Relaxed structures from a DFT study of these cases:
- bis(ethylcyclopentadienyl)ruthenium adsorbed on a full inhibitor layer of CF3COOH (bound by CF3COOH → C2O2F3* + ½ H2; 6.3 per nm²) on bare Ru(0001)
- the reaction Ru(EtCp)2 → C14H17Ru* + H* (by C-H scission; Ru(EtCp)2 = bis(ethylcyclopentadienyl)ruthenium) at a full inhibitor layer of CF3COOH (bound by CF3COOH → C2O2F3* + ½ H2; 6.3 per nm²) on bare Ru(0001)
- the reaction [C2F3O2]* + Ru(EtCp)2 → EtCp* + [C2F3O2]Ru(EtCp)* (Ru(EtCp)2 = bis(ethylcyclopentadienyl)ruthenium) at a full inhibitor layer of CF3COOH (bound by CF3COOH → C2O2F3* + ½ H2; 6.3 per nm²) on bare Ru(0001)
- bis(ethylcyclopentadienyl)ruthenium adsorbed on a full inhibitor layer of CF3COOH (bound by CF3COOH → C2O2F3* + ½ H2; 6.3 per nm²), less one molecule per cell, on bare Ru(0001)
- the reaction Ru(EtCp)2 → C14H17Ru* + H* (by C-H scission; Ru(EtCp)2 = bis(ethylcyclopentadienyl)ruthenium) at a full inhibitor layer of CF3COOH (bound by CF3COOH → C2O2F3* + ½ H2; 6.3 per nm²), less one molecule per cell, on bare Ru(0001)
- the reaction [C2F3O2]* + Ru(EtCp)2 → EtCp* + [C2F3O2]Ru(EtCp)* (Ru(EtCp)2 = bis(ethylcyclopentadienyl)ruthenium) at a full inhibitor layer of CF3COOH (bound by CF3COOH → C2O2F3* + ½ H2; 6.3 per nm²), less one molecule per cell, on bare Ru(0001)

They can include metastable forms and reference structures, such as a clean host or a free molecule. Learned potentials proposed many of the starting structures, and made any amorphous part.

A slab (C34F30H18O20Ru101), relaxed in r2SCAN+rVV10 with the first 50 atoms held:
203
Lattice="13.485 0 0 -6.7425 11.6784 0 0 0 30" pbc="T T F"
Ru 0 1.557 6
Ru 2.697 1.557 6
Ru 5.394 1.557 6
Ru 8.091 1.557 6
Ru 10.788 1.557 6
Ru -1.349 3.893 6
Ru 1.348 3.893 6
Ru 4.045 3.893 6
Ru 6.742 3.893 6
Ru 9.439 3.893 6
Ru -2.697 6.229 6
Ru 0 6.229 6
Ru 2.697 6.229 6
Ru 5.394 6.229 6
Ru 8.091 6.229 6
Ru -4.046 8.564 6
Ru -1.349 8.564 6
Ru 1.348 8.564 6
Ru 4.045 8.564 6
Ru 6.742 8.564 6
Ru -5.394 10.9 6
Ru -2.697 10.9 6
Ru 0 10.9 6
Ru 2.697 10.9 6
Ru 5.394 10.9 6
Ru 1.348 0.779 8.126
Ru 4.045 0.779 8.126
Ru 6.742 0.779 8.126
Ru 9.439 0.779 8.126
Ru 12.136 0.779 8.126
Ru 0 3.114 8.126
Ru 2.697 3.114 8.126
Ru 5.394 3.114 8.126
Ru 8.091 3.114 8.126
Ru 10.788 3.114 8.126
Ru -1.349 5.45 8.126
Ru 1.348 5.45 8.126
Ru 4.045 5.45 8.126
Ru 6.742 5.45 8.126
Ru 9.439 5.45 8.126
Ru -2.697 7.786 8.126
Ru 0 7.786 8.126
Ru 2.697 7.786 8.126
Ru 5.394 7.786 8.126
Ru 8.091 7.786 8.126
Ru -4.046 10.121 8.126
Ru -1.349 10.121 8.126
Ru 1.348 10.121 8.126
Ru 4.045 10.121 8.126
Ru 6.742 10.121 8.126
Ru 4.043 3.895 10.249
Ru 9.439 3.896 10.249
Ru 5.394 10.893 10.249
Ru 0.003 1.559 10.251
Ru 2.696 1.555 10.258
Ru 5.398 1.551 10.255
Ru 8.093 1.557 10.267
Ru 10.782 1.56 10.254
Ru -1.345 3.894 10.259
Ru 1.348 3.89 10.26
Ru 6.749 3.898 10.257
Ru -2.698 6.234 10.258
Ru -0.001 6.229 10.262
Ru 2.694 6.227 10.256
Ru 5.398 6.221 10.253
Ru 8.086 6.225 10.262
Ru -4.051 8.565 10.26
Ru -1.346 8.557 10.253
Ru 1.349 8.564 10.265
Ru 4.039 8.566 10.253
Ru 6.743 8.57 10.254
Ru -5.394 10.899 10.263
Ru -2.702 10.902 10.252
Ru 0.005 10.909 10.256
Ru 2.695 10.9 10.263
Ru 1.33 0.772 12.295
Ru 4.054 0.784 12.299
Ru 6.746 0.801 12.321
Ru 9.471 0.764 12.313
Ru 12.133 0.809 12.252
Ru -0.008 3.11 12.316
Ru 2.732 3.092 12.301
Ru 5.399 3.134 12.254
Ru 8.098 3.108 12.308
Ru 10.802 3.085 12.266
Ru 1.334 5.431 12.294
Ru 9.459 5.437 12.297
Ru -1.38 5.455 12.304
Ru 4.048 5.455 12.29
Ru 6.741 5.461 12.325
Ru -2.702 7.809 12.292
Ru 0.003 7.802 12.316
Ru 2.718 7.762 12.304
Ru 5.395 7.805 12.253
Ru 8.065 7.78 12.298
Ru -4.022 10.104 12.306
Ru -1.345 10.144 12.252
Ru 1.327 10.115 12.3
Ru 4.05 10.127 12.301
Ru 6.739 10.138 12.318
O 1.234 5.244 14.342
O 1.203 0.637 14.364
O 9.719 0.603 14.408
O 4.061 0.957 14.373
O 6.852 1.027 14.412
O 2.977 2.927 14.39
O 8.022 2.953 14.381
O 0.159 3.261 14.397
O 9.645 5.302 14.376
O -1.596 5.38 14.395
O 4.048 5.621 14.355
O 6.831 5.673 14.429
O 2.934 7.578 14.391
O 7.908 7.65 14.376
O -2.724 7.983 14.363
O 0.096 8.006 14.417
O -3.804 9.952 14.399
O 1.166 9.988 14.372
O 4.042 10.299 14.373
O 6.843 10.353 14.417
C 3.605 1.98 14.928
C 7.492 1.964 14.944
C 0.733 4.244 14.912
C -2.718 5.229 14.93
C 3.587 6.64 14.913
C 7.429 6.638 14.95
C -3.166 9.009 14.926
C 0.691 8.972 14.941
C -6.025 11.308 14.937
C 3.607 11.329 14.934
C 3.966 2.181 16.422
C 0.907 4.283 16.439
C -2.7 4.787 16.415
C 4.005 6.848 16.385
F 4.613 8.041 16.449
C -2.726 9.204 16.4
C 4.02 11.527 16.415
F 11.348 1.047 16.509
C 7.693 1.922 16.477
F 4.568 3.371 16.528
F -1.92 3.7 16.503
C 7.665 6.638 16.481
C 0.952 8.945 16.465
F -2.105 10.386 16.466
C -5.77 11.288 16.461
F 2.198 4.521 16.716
F 8.97 6.872 16.698
F -1.864 8.251 16.748
F 2.259 9.171 16.652
F -4.468 11.504 16.671
F 4.804 1.241 16.838
F 8.982 2.097 16.754
F 9.582 4.453 16.843
F 4.863 5.913 16.772
F 4.896 10.596 16.782
F 7.304 0.761 16.991
F 0.543 3.158 17.03
F 0.209 5.292 16.962
F 7.331 5.495 17.05
F 0.637 7.778 17.004
F 7.385 10.125 17.002
F 0.305 0.58 17.085
F 7.017 2.905 17.077
F 6.999 7.624 17.082
F 0.295 9.905 17.113
F 2.911 2.175 17.232
F -2.218 5.729 17.221
F 2.997 6.851 17.25
F -3.715 9.195 17.285
F 3.005 11.483 17.272
H 3.702 9.039 18.517
H 1.522 6.005 18.913
H 2.958 4.035 19.156
H 4.082 5.376 19.356
H 6.777 9.317 19.446
H 5.437 7.2 19.491
H -0.358 7.782 19.622
C 3.575 9.228 19.569
H 1.851 10.652 19.622
C 3.683 4.482 19.837
C 1.306 6.318 19.92
H 4.502 3.771 19.96
H 7.715 7.977 20.109
C 2.597 10.082 20.155
C 0.309 7.267 20.296
C 6.85 8.62 20.282
C 5.57 7.788 20.402
C 4.373 8.657 20.606
Ru 2.266 8.046 20.886
C 1.974 5.86 21.097
C 3.044 4.816 21.177
H 5.659 7.077 21.229
H 7.027 9.199 21.19
H 2.601 3.905 21.6
C 2.781 10.045 21.572
C 0.356 7.409 21.716
C 3.874 9.165 21.848
H 3.805 5.14 21.894
C 1.387 6.549 22.206
H -0.272 8.052 22.313
H 2.2 10.587 22.302
H 4.265 8.927 22.827
H 1.671 6.425 23.241

A slab (C34F30H18O20Ru101), relaxed in r2SCAN+rVV10 with the first 50 atoms held:
203
Lattice="13.485 0 0 -6.7425 11.6784 0 0 0 30" pbc="T T F"
Ru 0 1.557 6
Ru 2.697 1.557 6
Ru 5.394 1.557 6
Ru 8.091 1.557 6
Ru 10.788 1.557 6
Ru -1.349 3.893 6
Ru 1.348 3.893 6
Ru 4.045 3.893 6
Ru 6.742 3.893 6
Ru 9.439 3.893 6
Ru -2.697 6.229 6
Ru 0 6.229 6
Ru 2.697 6.229 6
Ru 5.394 6.229 6
Ru 8.091 6.229 6
Ru -4.046 8.564 6
Ru -1.349 8.564 6
Ru 1.348 8.564 6
Ru 4.045 8.564 6
Ru 6.742 8.564 6
Ru -5.394 10.9 6
Ru -2.697 10.9 6
Ru 0 10.9 6
Ru 2.697 10.9 6
Ru 5.394 10.9 6
Ru 1.348 0.779 8.126
Ru 4.045 0.779 8.126
Ru 6.742 0.779 8.126
Ru 9.439 0.779 8.126
Ru 12.136 0.779 8.126
Ru 0 3.114 8.126
Ru 2.697 3.114 8.126
Ru 5.394 3.114 8.126
Ru 8.091 3.114 8.126
Ru 10.788 3.114 8.126
Ru -1.349 5.45 8.126
Ru 1.348 5.45 8.126
Ru 4.045 5.45 8.126
Ru 6.742 5.45 8.126
Ru 9.439 5.45 8.126
Ru -2.697 7.786 8.126
Ru 0 7.786 8.126
Ru 2.697 7.786 8.126
Ru 5.394 7.786 8.126
Ru 8.091 7.786 8.126
Ru -4.046 10.121 8.126
Ru -1.349 10.121 8.126
Ru 1.348 10.121 8.126
Ru 4.045 10.121 8.126
Ru 6.742 10.121 8.126
Ru 4.043 3.895 10.249
Ru 9.439 3.895 10.248
Ru 5.394 10.893 10.249
Ru 0.003 1.559 10.252
Ru 2.695 1.555 10.258
Ru 5.398 1.551 10.255
Ru 8.093 1.557 10.267
Ru 10.782 1.56 10.254
Ru -1.345 3.894 10.26
Ru 1.348 3.891 10.26
Ru 6.749 3.897 10.257
Ru -2.698 6.234 10.258
Ru 0 6.229 10.263
Ru 2.694 6.227 10.257
Ru 5.397 6.221 10.253
Ru 8.086 6.225 10.261
Ru -4.051 8.564 10.259
Ru -1.346 8.557 10.253
Ru 1.349 8.564 10.265
Ru 4.038 8.566 10.254
Ru 6.743 8.57 10.253
Ru -5.394 10.899 10.263
Ru -2.702 10.902 10.252
Ru 0.005 10.909 10.256
Ru 2.695 10.9 10.263
Ru 1.33 0.772 12.295
Ru 4.054 0.783 12.298
Ru 6.746 0.8 12.321
Ru 9.471 0.764 12.314
Ru 12.132 0.809 12.252
Ru -0.007 3.109 12.317
Ru 2.732 3.092 12.3
Ru 5.4 3.134 12.253
Ru 8.099 3.108 12.307
Ru 10.802 3.085 12.267
Ru 1.334 5.43 12.296
Ru 9.459 5.437 12.295
Ru -1.38 5.454 12.305
Ru 4.048 5.456 12.292
Ru 6.74 5.46 12.322
Ru -2.702 7.809 12.292
Ru 0.003 7.803 12.316
Ru 2.718 7.762 12.306
Ru 5.395 7.805 12.253
Ru 8.065 7.779 12.295
Ru -4.023 10.104 12.305
Ru -1.345 10.143 12.252
Ru 1.327 10.115 12.3
Ru 4.05 10.128 12.302
Ru 6.739 10.138 12.317
O 1.236 5.241 14.347
O 1.202 0.636 14.364
O 9.715 0.603 14.411
O 4.061 0.954 14.371
O 6.85 1.029 14.411
O 2.979 2.927 14.386
O 8.022 2.953 14.381
O 0.161 3.259 14.399
O 9.641 5.305 14.372
O -1.6 5.377 14.397
O 4.046 5.623 14.359
O 6.83 5.665 14.425
O 2.929 7.578 14.394
O 7.906 7.643 14.37
O -2.728 7.983 14.363
O 0.094 8.01 14.416
O -3.811 9.951 14.398
O 1.17 9.989 14.372
O 4.038 10.3 14.376
O 6.84 10.353 14.416
C 3.604 1.979 14.924
C 7.49 1.964 14.944
C 0.733 4.241 14.916
C -2.724 5.228 14.93
C 3.578 6.638 14.918
C 7.428 6.631 14.944
C -3.174 9.008 14.926
C 0.69 8.975 14.94
C -6.029 11.309 14.937
C 3.601 11.327 14.937
C 3.951 2.176 16.42
C 0.894 4.282 16.447
C -2.716 4.782 16.413
C 3.982 6.842 16.395
C -2.744 9.199 16.403
C 4.004 11.52 16.422
F 11.331 1.041 16.524
C 7.683 1.925 16.477
F 4.553 3.366 16.537
F -1.941 3.691 16.502
C 7.655 6.641 16.474
F 4.589 8.034 16.468
C 0.938 8.951 16.466
F -2.124 10.381 16.476
C -5.782 11.291 16.462
F 2.181 4.514 16.742
F 8.958 6.871 16.702
F 2.245 9.163 16.67
F -4.479 11.501 16.676
F 4.783 1.236 16.846
F 8.972 2.094 16.76
F 9.561 4.452 16.831
F 4.837 5.905 16.787
F -1.887 8.246 16.755
F 4.88 10.589 16.789
F 7.286 0.769 16.992
F 0.517 3.159 17.035
F 0.192 5.294 16.956
F 0.604 7.789 17.003
F 7.365 10.133 17.005
F 0.296 0.59 17.078
F 7.009 2.914 17.069
F 7.31 5.507 17.055
F 6.985 7.638 17.053
F 0.282 9.919 17.101
F 2.885 2.17 17.213
F -2.236 5.719 17.225
F 2.967 6.841 17.252
F -3.74 9.19 17.281
F 2.986 11.473 17.276
H 3.804 9.007 18.569
H 1.229 6.349 18.845
H 3.56 4.962 19.21
H 5.569 7.057 19.28
H 7.019 9.126 19.358
H 1.811 3.204 19.614
C 3.771 9.122 19.639
H 7.915 7.681 19.833
H 3.428 2.563 19.911
C 1.308 6.409 19.916
H 2.096 10.575 19.934
C 7.094 8.343 20.114
C 3.258 4.706 20.229
C 5.779 7.566 20.225
C 2.687 3.286 20.258
C 2.865 9.952 20.364
H -0.326 7.837 20.454
C 4.637 8.465 20.567
C 2.261 5.706 20.717
H 4.158 4.756 20.848
C 0.484 7.199 20.771
H 5.874 6.788 20.988
Ru 2.56 7.869 20.973
H 7.345 8.816 21.065
H 2.387 3.009 21.271
C 3.166 9.816 21.753
C 4.256 8.9 21.877
C 2.014 6.071 22.079
C 0.921 6.991 22.114
H 2.663 10.319 22.564
H 4.723 8.591 22.8
H 2.562 5.704 22.934
H 0.496 7.441 22.997

A slab (C32F27H18O18Ru101), relaxed in r2SCAN+rVV10 with the first 50 atoms held:
196
Lattice="13.485 0 0 -6.7425 11.6784 0 0 0 32.5" pbc="T T F"
Ru 0 1.557 6
Ru 2.697 1.557 6
Ru 5.394 1.557 6
Ru 8.091 1.557 6
Ru 10.788 1.557 6
Ru -1.349 3.893 6
Ru 1.348 3.893 6
Ru 4.045 3.893 6
Ru 6.742 3.893 6
Ru 9.439 3.893 6
Ru -2.697 6.229 6
Ru 0 6.229 6
Ru 2.697 6.229 6
Ru 5.394 6.229 6
Ru 8.091 6.229 6
Ru -4.046 8.564 6
Ru -1.349 8.564 6
Ru 1.348 8.564 6
Ru 4.045 8.564 6
Ru 6.742 8.564 6
Ru -5.394 10.9 6
Ru -2.697 10.9 6
Ru 0 10.9 6
Ru 2.697 10.9 6
Ru 5.394 10.9 6
Ru 1.348 0.779 8.126
Ru 4.045 0.779 8.126
Ru 6.742 0.779 8.126
Ru 9.439 0.779 8.126
Ru 12.136 0.779 8.126
Ru 0 3.114 8.126
Ru 2.697 3.114 8.126
Ru 5.394 3.114 8.126
Ru 8.091 3.114 8.126
Ru 10.788 3.114 8.126
Ru -1.349 5.45 8.126
Ru 1.348 5.45 8.126
Ru 4.045 5.45 8.126
Ru 6.742 5.45 8.126
Ru 9.439 5.45 8.126
Ru -2.697 7.786 8.126
Ru 0 7.786 8.126
Ru 2.697 7.786 8.126
Ru 5.394 7.786 8.126
Ru 8.091 7.786 8.126
Ru -4.046 10.121 8.126
Ru -1.349 10.121 8.126
Ru 1.348 10.121 8.126
Ru 4.045 10.121 8.126
Ru 6.742 10.121 8.126
Ru 8.089 1.556 10.248
Ru 4.04 8.568 10.24
Ru -2.698 10.9 10.242
Ru 2.696 10.9 10.249
Ru 5.392 10.898 10.25
Ru 0.003 1.557 10.252
Ru 2.69 1.556 10.264
Ru 5.396 1.552 10.252
Ru 10.784 1.558 10.253
Ru -1.344 3.892 10.263
Ru 1.352 3.889 10.27
Ru 4.039 3.897 10.261
Ru 6.747 3.891 10.25
Ru 9.441 3.898 10.251
Ru -2.696 6.24 10.272
Ru 0.003 6.224 10.265
Ru 2.697 6.225 10.265
Ru 5.39 6.218 10.25
Ru 8.089 6.225 10.262
Ru -4.048 8.559 10.266
Ru -1.35 8.554 10.262
Ru 1.35 8.566 10.262
Ru 6.746 8.564 10.252
Ru -5.399 10.904 10.258
Ru 0.008 10.905 10.257
Ru 5.385 7.816 12.249
Ru 1.315 0.761 12.32
Ru 4.054 0.771 12.285
Ru 6.761 0.795 12.313
Ru 9.48 0.767 12.268
Ru 12.083 0.789 12.268
Ru -0.005 3.107 12.328
Ru 2.742 3.084 12.324
Ru 5.405 3.131 12.258
Ru 8.113 3.095 12.302
Ru 10.795 3.067 12.268
Ru 1.341 5.425 12.312
Ru 6.74 5.449 12.301
Ru 9.46 5.441 12.301
Ru -1.377 5.455 12.314
Ru 4.054 5.471 12.326
Ru -2.703 7.83 12.34
Ru 0.006 7.795 12.302
Ru 2.722 7.786 12.297
Ru 8.06 7.768 12.307
Ru -4.038 10.117 12.279
Ru -1.346 10.14 12.253
Ru 1.351 10.116 12.318
Ru 4.052 10.144 12.278
Ru 6.714 10.13 12.296
O -3.977 10.041 14.329
O 1.061 0.587 14.411
O 4.107 0.877 14.354
O 6.994 0.947 14.399
O 3.113 2.894 14.423
O 8.162 2.875 14.389
O 0.194 3.251 14.405
O 1.271 5.231 14.382
O 9.64 5.314 14.381
O -1.6 5.383 14.407
O 6.823 5.578 14.375
O 4.058 5.758 14.427
O 7.853 7.582 14.401
O 2.894 7.686 14.369
O 0.056 7.971 14.369
O 1.173 9.934 14.399
O 6.627 10.34 14.365
O -2.784 8.14 14.488
C 7.697 1.84 14.925
C 3.741 1.929 14.926
C 0.781 4.217 14.938
C -2.724 5.219 14.933
C 7.364 6.554 14.936
C 3.511 6.753 14.945
C 0.579 8.963 14.926
C -6.369 11.352 14.926
C -3.394 9.126 14.959
F 12.458 0.8 16.404
C 8.139 1.617 16.386
F 9.483 1.665 16.429
C 4.198 2.073 16.401
C -2.713 4.752 16.408
C 0.377 9.065 16.447
C 6.696 11.553 16.397
F -1.893 3.695 16.512
C 0.982 4.179 16.47
C 7.425 6.523 16.478
C 3.624 6.967 16.47
C -3.496 9.352 16.487
F 4.73 3.285 16.585
F 5.137 1.169 16.693
F 2.278 4.358 16.75
F 4.155 8.181 16.694
F -0.56 10.004 16.673
F 7.762 0.427 16.831
F 9.57 4.359 16.811
F -3.047 10.575 16.792
F 8.681 6.733 16.887
F -4.785 9.315 16.851
F 6.211 10.435 16.928
F 0.601 3.023 16.996
F 7.009 5.362 16.966
F 2.415 6.951 17.037
F 6.668 7.504 16.982
F -0.048 7.926 16.977
F 0.957 0.313 17.149
F 0.303 5.17 17.055
F 4.381 6.051 17.055
F 1.496 9.447 17.067
F 3.185 1.901 17.248
F 7.652 2.555 17.201
F -2.279 5.716 17.219
F -2.818 8.455 17.188
H 3.312 11.014 17.541
C 3.697 11.111 18.543
H 10.71 1.644 18.768
H -0.072 11.33 18.802
C 10.789 0.655 19.194
H 3.773 8.992 19.259
H 0.704 8.601 19.385
C 3.947 10.041 19.452
H -1.732 9.175 19.645
C 0.308 11.397 19.81
H 7.322 1.923 20.093
H -1.4 7.505 20.104
Ru 2.437 11.362 20.306
C -1.211 8.547 20.369
C 0.289 8.849 20.363
C 11.252 0.333 20.507
C 7.392 0.923 20.495
C 0.566 10.286 20.676
C 4.447 10.59 20.677
H 6.571 8.829 20.847
H 0.806 8.217 21.09
H 11.581 1.038 21.256
H -1.646 8.738 21.352
H 7.017 10.346 21.621
C 6.405 9.45 21.728
C 7.862 0.567 21.798
C 4.925 9.817 21.864
C 1.062 10.821 21.909
H 4.325 8.91 21.973
H 8.208 1.251 22.558
H 6.752 8.9 22.604
H 1.361 10.237 22.767
H 4.77 10.411 22.769

A slab (C32F27H18O18Ru101), relaxed in r2SCAN+rVV10 with the first 50 atoms held:
196
Lattice="13.485 0 0 -6.7425 11.6784 0 0 0 32.5" pbc="T T F"
Ru 0 1.557 6
Ru 2.697 1.557 6
Ru 5.394 1.557 6
Ru 8.091 1.557 6
Ru 10.788 1.557 6
Ru -1.349 3.893 6
Ru 1.348 3.893 6
Ru 4.045 3.893 6
Ru 6.742 3.893 6
Ru 9.439 3.893 6
Ru -2.697 6.229 6
Ru 0 6.229 6
Ru 2.697 6.229 6
Ru 5.394 6.229 6
Ru 8.091 6.229 6
Ru -4.046 8.564 6
Ru -1.349 8.564 6
Ru 1.348 8.564 6
Ru 4.045 8.564 6
Ru 6.742 8.564 6
Ru -5.394 10.9 6
Ru -2.697 10.9 6
Ru 0 10.9 6
Ru 2.697 10.9 6
Ru 5.394 10.9 6
Ru 1.348 0.779 8.126
Ru 4.045 0.779 8.126
Ru 6.742 0.779 8.126
Ru 9.439 0.779 8.126
Ru 12.136 0.779 8.126
Ru 0 3.114 8.126
Ru 2.697 3.114 8.126
Ru 5.394 3.114 8.126
Ru 8.091 3.114 8.126
Ru 10.788 3.114 8.126
Ru -1.349 5.45 8.126
Ru 1.348 5.45 8.126
Ru 4.045 5.45 8.126
Ru 6.742 5.45 8.126
Ru 9.439 5.45 8.126
Ru -2.697 7.786 8.126
Ru 0 7.786 8.126
Ru 2.697 7.786 8.126
Ru 5.394 7.786 8.126
Ru 8.091 7.786 8.126
Ru -4.046 10.121 8.126
Ru -1.349 10.121 8.126
Ru 1.348 10.121 8.126
Ru 4.045 10.121 8.126
Ru 6.742 10.121 8.126
Ru 8.085 1.555 10.245
Ru 9.439 3.899 10.248
Ru 5.392 6.217 10.249
Ru 4.041 8.566 10.241
Ru 2.697 10.898 10.247
Ru 0.003 1.553 10.25
Ru 2.695 1.553 10.258
Ru 5.396 1.552 10.271
Ru 10.788 1.556 10.252
Ru -1.347 3.891 10.259
Ru 1.341 3.893 10.256
Ru 4.048 3.893 10.257
Ru 6.739 3.891 10.258
Ru -2.697 6.239 10.271
Ru 0.002 6.228 10.262
Ru 2.697 6.228 10.263
Ru 8.091 6.225 10.266
Ru -4.049 8.561 10.269
Ru -1.35 8.557 10.261
Ru 1.352 8.565 10.266
Ru 6.748 8.563 10.253
Ru -5.395 10.904 10.26
Ru -2.702 10.905 10.251
Ru 0.007 10.903 10.259
Ru 5.393 10.898 10.251
Ru 5.388 7.816 12.248
Ru 1.324 0.768 12.324
Ru 4.052 0.787 12.318
Ru 6.779 0.776 12.317
Ru 9.483 0.763 12.261
Ru 12.087 0.788 12.269
Ru -0.005 3.1 12.318
Ru 2.687 3.117 12.257
Ru 5.37 3.109 12.313
Ru 8.115 3.095 12.291
Ru 10.79 3.067 12.265
Ru 1.342 5.425 12.303
Ru 9.469 5.436 12.308
Ru -1.369 5.454 12.303
Ru 4.044 5.464 12.313
Ru 6.744 5.453 12.304
Ru -2.7 7.827 12.335
Ru 0.005 7.801 12.306
Ru 2.729 7.78 12.304
Ru 8.064 7.765 12.31
Ru -4.036 10.12 12.29
Ru -1.347 10.144 12.256
Ru 1.357 10.11 12.318
Ru 4.055 10.142 12.279
Ru 6.717 10.126 12.297
O -3.947 10.032 14.343
O 1.064 0.579 14.411
O 7.135 0.885 14.399
O 4.099 0.996 14.403
O 8.249 2.846 14.364
O 5.162 2.987 14.4
O 0.264 3.207 14.393
O 1.308 5.205 14.384
O 9.697 5.281 14.401
O -1.543 5.383 14.387
O 6.855 5.571 14.376
O 4.067 5.712 14.402
O 7.891 7.573 14.4
O 2.94 7.663 14.386
O 0.081 7.966 14.38
O 1.225 9.911 14.399
O 6.649 10.321 14.368
O -2.759 8.124 14.468
C 7.847 1.787 14.9
C 4.621 1.998 14.949
C 0.847 4.173 14.931
C -2.657 5.204 14.933
C 7.418 6.537 14.933
C 3.556 6.717 14.939
C 0.64 8.939 14.934
C -6.345 11.334 14.929
C -3.353 9.112 14.955
C 8.398 1.546 16.321
F 9.738 1.663 16.28
C 1.145 4.072 16.442
C -2.577 4.749 16.41
C 6.754 11.513 16.414
F 12.526 0.768 16.468
C 4.619 1.971 16.496
F -1.735 3.704 16.483
C 7.544 6.481 16.469
C 3.74 6.898 16.462
C 0.522 9.012 16.468
C -3.39 9.329 16.486
F 2.479 4.18 16.601
F 4.265 8.112 16.691
F 8.116 0.327 16.756
F 8.814 6.707 16.827
F -0.381 9.963 16.769
F -2.904 10.54 16.775
F 5.492 1.033 16.91
F 9.737 4.344 16.88
F -4.659 9.304 16.91
F 6.266 10.387 16.933
F 3.417 1.648 16.964
F 0.764 2.915 16.959
F 4.994 3.136 17.011
F 7.166 5.309 16.958
F 4.54 5.975 16.977
F 6.798 7.446 17.019
F 0.106 7.869 16.998
F 1.682 9.358 17.033
F 0.567 5.064 17.118
F 2.564 6.838 17.093
F -2.69 8.417 17.148
F 1.036 0.242 17.153
F 7.918 2.441 17.187
F -2.106 5.724 17.187
H 3.543 10.973 17.916
H 10.654 1.841 18.73
H 0.011 11.471 18.653
H 5.8 8.72 18.919
C 3.797 11.29 18.916
H 3.283 8.6 19.202
C 10.731 0.959 19.348
H 0.76 8.872 19.551
H -1.709 9.33 19.552
H 5.292 7.244 19.744
C 0.253 11.653 19.687
H 7.144 2.206 19.784
C 5.337 8.332 19.825
C 3.939 8.926 20.014
C 3.982 10.419 20.036
H -1.348 7.727 20.193
C 7.199 1.252 20.288
Ru 9.046 0.088 20.445
C -1.23 8.796 20.374
C 0.25 9.173 20.47
C 11.04 0.931 20.742
H 5.984 8.588 20.667
C 0.434 10.642 20.682
H 3.5 8.558 20.945
C 4.292 11.245 21.165
H 0.729 8.626 21.287
H -1.76 9.053 21.294
H 11.233 1.79 21.366
C 7.509 1.041 21.667
C 0.75 11.31 21.908
H 4.482 10.889 22.167
H 7.723 1.809 22.395
H 0.953 10.824 22.851
